Relaxed crystal structures

Ba3BiRuIrO9 (Cc), relaxed in r2SCAN:
{"group": "Cc", "cell": {"a": 5.957, "b": 10.276, "c": 14.764, "beta": 91.84}, "sites": [["Ba", "4a", 0, 0.0054, 0], ["Ba", "4a", 0.0025, 0.3323, 0.3447], ["Ba", "4a", 0.4892, 0.1651, 0.1525], ["Bi", "4a", 0.4943, 0.4992, 0.2481], ["Ru", "4a", 0.0117, 0.3349, 0.9165], ["Ir", "4a", 0.4823, 0.1657, 0.5851], ["O", "4a", 0.0329, 0.1764, 0.8482], ["O", "4a", 0.1915, 0.4062, 0.1798], ["O", "4a", 0.2254, 0.0921, 0.6513], ["O", "4a", 0.2325, 0.2607, 0.0105], ["O", "4a", 0.2635, 0.2401, 0.4894], ["O", "4a", 0.2613, 0.4087, 0.8544], ["O", "4a", 0.3032, 0.0908, 0.3295], ["O", "4a", 0.4608, 0.3273, 0.6594], ["O", "4a", 0.4993, 0.0081, 0.4999]]}

Sr4FeIrO8 (Cmmm), relaxed in r2SCAN:
{"group": "Cmmm", "cell": {"a": 5.546, "b": 12.546, "c": 5.547}, "sites": [["Sr", "4i", 0, 0.3549, 0], ["Sr", "4j", 0, 0.1435, 0.5], ["Fe", "2a", 0, 0, 0], ["Ir", "2c", 0.5, 0, 0.5], ["O", "4i", 0, 0.1611, 0], ["O", "4j", 0, 0.3403, 0.5], ["O", "8o", 0.2518, 0, 0.2533]]}

IrV3O9 (C2/c), relaxed in r2SCAN:
{"group": "C2/c", "cell": {"a": 14.072, "b": 6.981, "c": 10.053, "beta": 126}, "sites": [["Ir", "4c", 0.25, 0.25, 0], ["V", "4e", 0, 0.4746, 0.25], ["V", "8f", 0.1221, 0.1002, 0.1814], ["O", "4a", 0, 0, 0], ["O", "8f", 0.0732, 0.327, 0.1953], ["O", "8f", 0.1026, 0.3922, 0.9095], ["O", "8f", 0.1619, 0.0392, 0.8418], ["O", "8f", 0.2314, 0.1254, 0.1613]]}

IrAs3O9 (C2/c), relaxed in r2SCAN:
{"group": "C2/c", "cell": {"a": 13.651, "b": 6.765, "c": 9.767, "beta": 126.98}, "sites": [["Ir", "4c", 0.25, 0.25, 0], ["As", "4e", 0, 0.4713, 0.25], ["As", "8f", 0.1252, 0.0986, 0.1894], ["O", "4a", 0, 0, 0], ["O", "8f", 0.069, 0.3299, 0.1834], ["O", "8f", 0.1014, 0.4084, 0.9306], ["O", "8f", 0.1468, 0.0135, 0.857], ["O", "8f", 0.2465, 0.1352, 0.1903]]}

Ca2FeIrO6 (P21/c), relaxed in r2SCAN:
{"group": "P2_1/c", "cell": {"a": 5.357, "b": 5.498, "c": 9.392, "beta": 125.13}, "sites": [["Ca", "4e", 0.2594, 0.0544, 0.7478], ["Fe", "2a", 0, 0, 0], ["Ir", "2d", 0.5, 0, 0.5], ["O", "4e", 0.1625, 0.0247, 0.2492], ["O", "4e", 0.2469, 0.7039, 0.0461], ["O", "4e", 0.3525, 0.2096, 0.0447]]}

Cs4IrO4 (C2/m), relaxed in r2SCAN:
{"group": "C2/m", "cell": {"a": 10.432, "b": 6.727, "c": 6.739, "beta": 109.06}, "sites": [["Cs", "4i", 0.1907, 0, 0.5872], ["Cs", "4i", 0.3843, 0, 0.1559], ["Ir", "2a", 0, 0, 0], ["O", "8j", 0.108, 0.2014, 0.1797]]}

K3LiIrO4 (C2/c), relaxed in r2SCAN:
{"group": "C2/c", "cell": {"a": 10.671, "b": 9.657, "c": 5.876, "beta": 104.23}, "sites": [["K", "4e", 0, 0.0953, 0.25], ["K", "8f", 0.1545, 0.4111, 0.4751], ["Li", "4e", 0, 0.7691, 0.25], ["Ir", "4c", 0.25, 0.25, 0], ["O", "8f", 0.0886, 0.3237, 0.0296], ["O", "8f", 0.1575, 0.1381, 0.7436]]}

Ba4FeIrO8 (Cmmm), relaxed in r2SCAN:
{"group": "Cmmm", "cell": {"a": 5.768, "b": 13.118, "c": 5.763}, "sites": [["Ba", "4i", 0, 0.3571, 0], ["Ba", "4j", 0, 0.1409, 0.5], ["Fe", "2a", 0, 0, 0], ["Ir", "2c", 0.5, 0, 0.5], ["O", "4i", 0, 0.1512, 0], ["O", "4j", 0, 0.3509, 0.5], ["O", "8o", 0.2535, 0, 0.2557]]}
